Relaxed structures: Im-3m W(110) on Pm-3m YbIn(110)

6 cells of W(110) on 2 of YbIn(110), with [1-1-1] along [1-10]; the film is strained by −3.3% and −3.3% in the plane and +2.7% along its normal. The learned potential PET-MAD placed the film on the substrate, for up to three pairs of terminations. DFT then relaxed up to 6 Å on each side of the interface, with the rest of the substrate held and the rest of the film rigid, and the same atoms of each slab alone.

The interface (In10W36Yb10), relaxed in r2SCAN+rVV10:
56
Lattice="0 5.2905 0 -7.4818 0 0 0 0 38.4" pbc="T T F"
Yb -3.741 0.006 6.629
Yb 0 0.006 6.629
In -5.615 2.654 7.006
In -1.875 2.654 7.006
In -5.609 0.003 9.375
In -1.869 0.003 9.375
Yb -3.742 2.647 9.681
Yb -0.001 2.647 9.681
Yb -3.741 0 12.31
Yb 0 0 12.31
In -5.611 2.645 12.31
In -1.87 2.645 12.31
Yb -7.48 2.639 15.047
In -5.603 5.286 14.963
In -1.875 5.281 14.959
Yb -3.739 2.639 15.082
Yb -0.001 5.284 17.629
Yb -3.734 5.286 17.672
In -1.76 2.563 17.782
In -5.713 2.718 17.779
W -2.439 0.922 20.316
W -4.969 1.71 20.334
W -7.466 2.648 20.287
W -2.481 3.587 20.335
W -5.012 4.373 20.317
W -7.466 0.004 20.48
W -3.725 0.003 22.633
W -6.212 0.89 22.636
W -1.239 1.774 22.637
W -3.725 2.648 22.627
W -6.211 3.523 22.637
W -1.237 4.406 22.636
W -7.466 0.003 24.938
W -2.48 0.884 24.935
W -4.97 1.768 24.937
W -7.466 2.648 24.935
W -2.48 3.529 24.937
W -4.97 4.413 24.935
W -3.725 0.003 27.221
W -6.219 0.885 27.221
W -1.231 1.767 27.221
W -3.725 2.648 27.221
W -6.219 3.53 27.221
W -1.231 4.412 27.221
W -7.462 0.005 29.503
W -2.474 0.887 29.503
W -4.968 1.768 29.503
W -7.462 2.65 29.503
W -2.474 3.532 29.503
W -4.968 4.413 29.503
W -3.719 0.004 31.72
W -6.213 0.886 31.72
W -1.225 1.768 31.72
W -3.719 2.65 31.72
W -6.213 3.531 31.72
W -1.225 4.413 31.72

The strained slab of Im-3m W(110) alone (W36), relaxed in r2SCAN+rVV10:
36
Lattice="0 5.2905 0 -7.4818 0 0 0 0 25.6" pbc="T T F"
W -7.465 0.003 7.111
W -2.478 0.884 7.111
W -4.971 1.766 7.111
W -7.465 2.648 7.111
W -2.478 3.53 7.111
W -4.971 4.411 7.111
W -3.725 0.002 9.355
W -6.219 0.884 9.355
W -1.231 1.766 9.355
W -3.725 2.648 9.355
W -6.219 3.529 9.355
W -1.231 4.411 9.355
W -7.466 0.002 11.66
W -2.478 0.884 11.66
W -4.972 1.766 11.66
W -7.466 2.648 11.66
W -2.478 3.529 11.66
W -4.972 4.411 11.66
W -3.725 0.002 13.947
W -6.22 0.884 13.947
W -1.232 1.766 13.947
W -3.725 2.648 13.947
W -6.22 3.529 13.947
W -1.232 4.411 13.947
W -7.462 0.004 16.229
W -2.474 0.886 16.229
W -4.968 1.767 16.229
W -7.462 2.649 16.229
W -2.474 3.531 16.229
W -4.968 4.413 16.229
W -3.72 0.004 18.446
W -6.214 0.885 18.446
W -1.226 1.767 18.446
W -3.72 2.649 18.446
W -6.214 3.53 18.446
W -1.226 4.412 18.446
